Relaxed point defects in Zr7RbLaO16 (R3)

Each is one defect in a periodic cell, named by the atoms that it adds and removes. Nearby atoms may have rearranged, and its site needn't be the most stable one. Unless it was free, the lattice is the bulk crystal's, which may come from another functional.

One interstitial He atom (HeLaO16RbZr7), relaxed in r2SCAN with the lattice free:
26
Lattice="6.4448 -0.0014 -0.0079 -9.666 -5.601 0.0088 16.1211 9.33 -9.0207" pbc="T T T"
Zr 6.443 3.718 -8.962
La 16.078 5.601 -8.962
Rb 19.346 7.502 -8.935
O 8.191 3.93 -7.778
O 11.83 5.16 -7.8
O 15.422 7.709 -7.781
O 9.671 1.861 -6.298
O 16.108 5.593 -6.321
Zr 5.267 1.649 -5.814
Zr 8.824 3.737 -5.83
Zr 11.697 5.791 -5.846
O 7.418 2.184 -5.256
O 11.072 3.656 -5.256
O 13.73 5.336 -5.269
O -0.846 -1.632 -3.664
O 1.827 0.079 -3.659
O 5.471 1.523 -3.664
Zr 1.197 -2.055 -3.083
Zr 4.055 -0.024 -3.073
Zr 7.641 2.074 -3.086
O -3.221 -1.877 -2.635
O 3.232 1.869 -2.534
He -4.371 -3.42 -1.297
O 0.718 -1.525 -1.155
O -2.211 -4.154 -1.119
O 4.672 0.06 -1.131
